Relaxed structures: P42/mnm ZnF2(100) on R-3c TeO3(10-11)

3 cells of ZnF2(100) on 2 of TeO3(10-11), with [010] along [1-210]; the film is strained by +4.3% and −2.7% in the plane and −1.2% along its normal. The learned potential PET-MAD placed the film on the substrate, for up to three pairs of terminations. DFT then relaxed up to 6 Å on each side of the interface, with the rest of the substrate held and the rest of the film rigid, and the same atoms of each slab alone.

The interface (48 F, 54 O, 18 Te and 24 Zn atoms), relaxed in r2SCAN+rVV10:
144
Lattice="4.883 0 0 0 9.1396 0 0 0 50.4" pbc="T T F"
O 0.32 8.348 6.636
O 1.044 1.885 6.72
O 4.719 7.188 6.995
Te 0.057 0.927 7.887
Te 2.387 5.603 7.918
O 0.836 4.578 8.231
O 3.227 0.047 8.282
O 4.15 2.493 8.783
O 1.747 7.114 8.837
O 3.327 4.989 9.434
O 0.884 0.401 9.532
Te 0.007 3.897 9.895
Te 2.482 8.538 9.958
O 1.593 2.907 10.295
O 4.045 7.499 10.301
O 3.231 0.86 10.914
O 0.738 5.399 10.85
O 4.038 3.315 11.493
O 1.602 7.869 11.514
Te 2.45 2.299 11.947
Te 0.011 6.849 11.937
O 0.878 1.294 12.334
O 3.315 5.853 12.336
O 1.755 3.758 12.947
O 4.196 8.328 12.947
O 3.319 1.656 13.513
O 0.877 6.226 13.513
Te 0 0.656 13.953
Te 2.442 5.226 13.953
O 4.005 4.227 14.393
O 1.564 8.796 14.393
O 0.686 2.125 14.958
O 3.128 6.695 14.958
O 4.005 0.024 15.524
O 1.564 4.593 15.524
Te 0 3.594 15.964
Te 2.442 8.164 15.964
O 3.319 2.594 16.404
O 0.877 7.164 16.404
O 1.755 0.492 16.97
O 4.196 5.062 16.97
O 0.877 2.961 17.535
O 3.319 7.53 17.535
Te 2.442 1.961 17.975
Te 0 6.531 17.975
O 4.005 0.961 18.416
O 1.564 5.531 18.416
O 3.128 3.429 18.981
O 0.686 7.999 18.981
O 1.568 1.324 19.56
O 4.002 5.902 19.558
Te 4.88 0.326 19.995
Te 2.437 4.899 20.008
O 0.855 3.921 20.448
O 3.325 8.441 20.438
O 4.173 1.796 20.976
O 1.751 6.373 21.038
O 3.316 4.268 21.59
O 0.863 8.828 21.594
Te 4.873 3.236 22.024
Te 2.445 7.86 22.034
O 1.582 2.267 22.394
O 3.976 6.776 22.495
O 3.216 0.145 23.025
O 0.68 4.706 23.083
O 4.024 2.572 23.581
O 1.605 7.146 23.641
Te 2.378 1.621 24.017
Te 0.014 6.197 24.033
O 1.055 0.456 24.483
F 3.55 5.028 24.769
O 1.864 3.02 25.095
O 4.145 7.371 25.298
F 1.079 5.552 25.504
F 3.498 1.046 25.588
Zn 0.305 8.956 26.039
Zn 2.821 6.294 26.439
Zn 2.591 2.889 26.806
F 1.61 7.63 27.198
F 1.608 1.356 27.488
F 2.006 4.627 27.594
F 4.27 2.997 27.809
F 4.256 6.033 27.841
F 4.318 9.013 27.823
Zn 0.335 4.524 28.769
Zn 0.352 7.537 28.825
Zn 0.278 1.434 28.879
F 1.226 2.999 29.762
F 1.225 6.039 29.784
F 1.193 9.044 29.847
F 3.637 1.457 30.136
F 3.662 7.546 30.148
F 3.695 4.493 30.162
Zn 2.758 2.976 31.118
Zn 2.758 6.023 31.118
Zn 2.758 9.069 31.118
F 1.827 1.457 32.069
F 1.827 4.503 32.069
F 1.827 7.55 32.069
F 4.269 2.981 32.478
F 4.269 6.027 32.478
F 4.269 9.074 32.478
Zn 0.315 1.453 33.43
Zn 0.315 4.5 33.43
Zn 0.315 7.546 33.43
F 1.243 2.97 34.383
F 1.243 6.017 34.383
F 1.243 9.064 34.383
F 3.684 1.447 34.788
F 3.684 4.494 34.788
F 3.684 7.54 34.788
Zn 2.758 2.976 35.742
Zn 2.758 6.023 35.742
Zn 2.758 9.069 35.742
F 1.827 1.457 36.693
F 1.827 4.503 36.693
F 1.827 7.55 36.693
F 4.269 2.981 37.103
F 4.269 6.027 37.103
F 4.269 9.074 37.103
Zn 0.315 1.453 38.054
Zn 0.315 4.5 38.054
Zn 0.315 7.546 38.054
F 1.24 2.975 39.007
F 1.24 6.021 39.007
F 1.24 9.068 39.007
F 3.687 1.452 39.422
F 3.687 4.499 39.422
F 3.687 7.545 39.422
Zn 2.754 2.977 40.369
Zn 2.754 6.023 40.369
Zn 2.754 9.07 40.369
F 1.798 1.453 41.299
F 1.798 4.5 41.299
F 1.798 7.547 41.299
F 4.171 2.975 41.8
F 4.171 6.022 41.8
F 4.171 9.068 41.8
Zn 0.352 1.45 42.703
Zn 0.352 4.497 42.703
Zn 0.352 7.544 42.703
F 0.912 2.974 43.725
F 0.912 6.02 43.725
F 0.912 9.067 43.725

The strained slab of P42/mnm ZnF2(100) alone (48 F and 24 Zn atoms), relaxed in r2SCAN+rVV10:
72
Lattice="4.883 0 0 0 9.1396 0 0 0 32" pbc="T T F"
F 3.334 1.454 6.859
F 3.333 4.499 6.857
F 3.335 7.546 6.859
Zn 2.79 2.977 7.889
Zn 2.791 6.022 7.889
Zn 2.792 9.07 7.89
F 1.732 1.452 8.8
F 1.733 4.498 8.8
F 1.732 7.545 8.799
F 4.243 2.975 9.284
F 4.243 6.02 9.284
F 4.243 9.068 9.285
Zn 0.312 1.454 10.223
Zn 0.313 4.5 10.223
Zn 0.312 7.545 10.223
F 1.244 2.977 11.172
F 1.244 6.023 11.171
F 1.243 9.069 11.171
F 3.681 1.452 11.583
F 3.679 4.498 11.581
F 3.68 7.546 11.582
Zn 2.756 2.976 12.535
Zn 2.756 6.022 12.535
Zn 2.756 9.069 12.535
F 1.825 1.456 13.487
F 1.825 4.503 13.487
F 1.825 7.55 13.487
F 4.268 2.981 13.896
F 4.268 6.027 13.896
F 4.268 9.074 13.896
Zn 0.314 1.453 14.848
Zn 0.314 4.5 14.848
Zn 0.314 7.546 14.848
F 1.241 2.97 15.801
F 1.241 6.017 15.801
F 1.241 9.063 15.801
F 3.682 1.447 16.206
F 3.682 4.494 16.206
F 3.682 7.54 16.206
Zn 2.756 2.976 17.16
Zn 2.756 6.022 17.16
Zn 2.756 9.069 17.16
F 1.825 1.456 18.111
F 1.825 4.503 18.111
F 1.825 7.55 18.111
F 4.268 2.981 18.52
F 4.268 6.027 18.52
F 4.268 9.074 18.52
Zn 0.314 1.453 19.472
Zn 0.314 4.5 19.472
Zn 0.314 7.546 19.472
F 1.239 2.974 20.424
F 1.239 6.021 20.424
F 1.239 9.068 20.424
F 3.686 1.452 20.84
F 3.686 4.499 20.84
F 3.686 7.545 20.84
Zn 2.753 2.977 21.787
Zn 2.753 6.023 21.787
Zn 2.753 9.07 21.787
F 1.797 1.453 22.717
F 1.797 4.5 22.717
F 1.797 7.546 22.717
F 4.169 2.975 23.218
F 4.169 6.022 23.218
F 4.169 9.068 23.218
Zn 0.35 1.45 24.12
Zn 0.35 4.497 24.12
Zn 0.35 7.543 24.12
F 0.91 2.974 25.143
F 0.91 6.02 25.143
F 0.91 9.067 25.143
